Relaxed structures: MnCo4In3

Biaxial strain was applied to MnCo4In3 in the (0001) plane. Positive strain is tensile. Indices refer to the conventional cell of the ordered crystal (R-3m). On the cubic axes of the simpler crystal in which Mn and In aren't told apart, (0001) is of the type {111}. The atoms and the rest of the lattice relaxed, so that the only stress is the imposed one.

MnCo4In3 (R-3m), spin-polarized, relaxed in PBEsol:
{"group": "R-3m", "cell": {"a": 4.256, "c": 20.996}, "sites": [["Co", "6c", 0, 0, 0.1218], ["Co", "6c", 0, 0, 0.374], ["In", "3b", 0, 0, 0.5], ["In", "6c", 0, 0, 0.2538], ["Mn", "3a", 0, 0, 0]]}

MnCo4In3 (R-3m), spin-polarized, relaxed in r2SCAN (doubtful):
{"group": "R-3m", "cell": {"a": 4.318, "c": 21.275}, "sites": [["Co", "6c", 0, 0, 0.123], ["Co", "6c", 0, 0, 0.375], ["In", "3b", 0, 0, 0.5], ["In", "6c", 0, 0, 0.2543], ["Mn", "3a", 0, 0, 0]]}

MnCo4In3 (R-3m), +0.5% biaxial strain in the (0001) plane, spin-polarized, relaxed in PBEsol:
{"group": "R-3m", "cell": {"a": 4.277, "c": 20.928}, "sites": [["Co", "6c", 0, 0, 0.1218], ["Co", "6c", 0, 0, 0.3743], ["In", "3b", 0, 0, 0.5], ["In", "6c", 0, 0, 0.2538], ["Mn", "3a", 0, 0, 0]]}

MnCo4In3 (R-3m), +0.5% biaxial strain in the (0001) plane, spin-polarized, relaxed in r2SCAN (doubtful):
{"group": "R-3m", "cell": {"a": 4.339, "c": 21.219}, "sites": [["Co", "6c", 0, 0, 0.123], ["Co", "6c", 0, 0, 0.3752], ["In", "3b", 0, 0, 0.5], ["In", "6c", 0, 0, 0.2543], ["Mn", "3a", 0, 0, 0]]}

MnCo4In3 (R-3m), +1% biaxial strain in the (0001) plane, spin-polarized, relaxed in PBEsol:
{"group": "R-3m", "cell": {"a": 4.298, "c": 20.865}, "sites": [["Co", "6c", 0, 0, 0.1218], ["Co", "6c", 0, 0, 0.3745], ["In", "3b", 0, 0, 0.5], ["In", "6c", 0, 0, 0.2538], ["Mn", "3a", 0, 0, 0]]}

MnCo4In3 (R-3m), +1% biaxial strain in the (0001) plane, spin-polarized, relaxed in r2SCAN (doubtful):
{"group": "R-3m", "cell": {"a": 4.361, "c": 21.169}, "sites": [["Co", "6c", 0, 0, 0.1229], ["Co", "6c", 0, 0, 0.3755], ["In", "3b", 0, 0, 0.5], ["In", "6c", 0, 0, 0.2543], ["Mn", "3a", 0, 0, 0]]}

MnCo4In3 (R-3m), +1.5% biaxial strain in the (0001) plane, spin-polarized, relaxed in PBEsol:
{"group": "R-3m", "cell": {"a": 4.32, "c": 20.808}, "sites": [["Co", "6c", 0, 0, 0.1218], ["Co", "6c", 0, 0, 0.3747], ["In", "3b", 0, 0, 0.5], ["In", "6c", 0, 0, 0.2537], ["Mn", "3a", 0, 0, 0]]}

MnCo4In3 (R-3m), +1.5% biaxial strain in the (0001) plane, spin-polarized, relaxed in r2SCAN (doubtful):
{"group": "R-3m", "cell": {"a": 4.383, "c": 21.126}, "sites": [["Co", "6c", 0, 0, 0.1228], ["Co", "6c", 0, 0, 0.3757], ["In", "3b", 0, 0, 0.5], ["In", "6c", 0, 0, 0.2543], ["Mn", "3a", 0, 0, 0]]}

MnCo4In3 (R-3m), +1.5% biaxial strain in the (0001) plane, other dimensions held, spin-polarized, relaxed in PBEsol:
{"group": "R-3m", "cell": {"a": 4.32, "c": 20.996}, "sites": [["Co", "6c", 0, 0, 0.1217], ["Co", "6c", 0, 0, 0.3746], ["In", "3b", 0, 0, 0.5], ["In", "6c", 0, 0, 0.2539], ["Mn", "3a", 0, 0, 0]]}

MnCo4In3 (R-3m), +1.5% biaxial strain in the (0001) plane, other dimensions held, spin-polarized, relaxed in r2SCAN (doubtful):
{"group": "R-3m", "cell": {"a": 4.383, "c": 21.273}, "sites": [["Co", "6c", 0, 0, 0.1226], ["Co", "6c", 0, 0, 0.3757], ["In", "3b", 0, 0, 0.5], ["In", "6c", 0, 0, 0.2544], ["Mn", "3a", 0, 0, 0]]}
